Relaxed point defects in Sc2AsSe (P63/mmc)

Each is one defect in a periodic cell, named by the atoms that it adds and removes. Nearby atoms may have rearranged, and its site needn't be the most stable one. Unless it was free, the lattice is the bulk crystal's, which may come from another functional.

One Se vacancy (As14Sc28Se13), relaxed in r2SCAN:
55
Lattice="7.686 6.6562 0 1.9215 -9.9844 0 0 0 -12.8992" pbc="T T T"
As 3.84 -6.656 -12.879
As 0.002 0.003 -12.879
As 7.687 -0.003 -12.879
As 5.764 3.328 -12.897
Sc 1.916 -5.509 -11.412
Sc 5.761 -5.544 -11.405
Sc 3.843 -2.219 -11.399
Sc 7.656 -2.242 -11.412
Sc 1.957 1.096 -11.412
Sc 5.764 1.105 -11.405
Sc 7.69 4.439 -11.405
Se 3.829 -4.452 -9.674
Se 7.69 -4.419 -9.674
Se 1.916 -1.09 -9.674
Se 5.784 -1.115 -9.674
Se 3.825 2.213 -9.674
Se 7.7 2.206 -9.674
Sc 1.916 -5.509 -7.936
Sc 5.761 -5.544 -7.944
Sc 3.843 -2.219 -7.95
Sc 7.656 -2.242 -7.936
Sc 1.957 1.096 -7.936
Sc 5.764 1.105 -7.944
Sc 7.69 4.439 -7.944
As 3.84 -6.656 -6.47
As 0.002 0.003 -6.47
As 7.687 -0.003 -6.47
As 5.764 3.328 -6.452
As 1.921 -3.332 -6.448
As 5.768 -3.326 -6.448
As 3.84 0.002 -6.448
Sc 1.921 -7.766 -4.98
Sc 3.847 -4.437 -4.955
Sc 7.691 -4.437 -4.958
Sc 1.92 -1.113 -4.955
Sc 5.762 -1.106 -4.955
Sc 3.84 2.223 -4.958
Sc 7.684 2.214 -4.958
Se 1.92 -5.552 -3.225
Se 5.765 -5.545 -3.225
Se 3.843 -2.219 -3.225
Se 7.691 -2.218 -3.225
Se 1.918 1.113 -3.225
Se 5.763 1.109 -3.225
Se 7.687 4.436 -3.225
Sc 1.921 -7.766 -1.47
Sc 3.847 -4.437 -1.495
Sc 7.691 -4.437 -1.492
Sc 1.92 -1.113 -1.495
Sc 5.762 -1.106 -1.495
Sc 3.84 2.223 -1.492
Sc 7.684 2.214 -1.492
As 1.921 -3.332 -0.002
As 5.768 -3.326 -0.002
As 3.84 0.002 -0.002
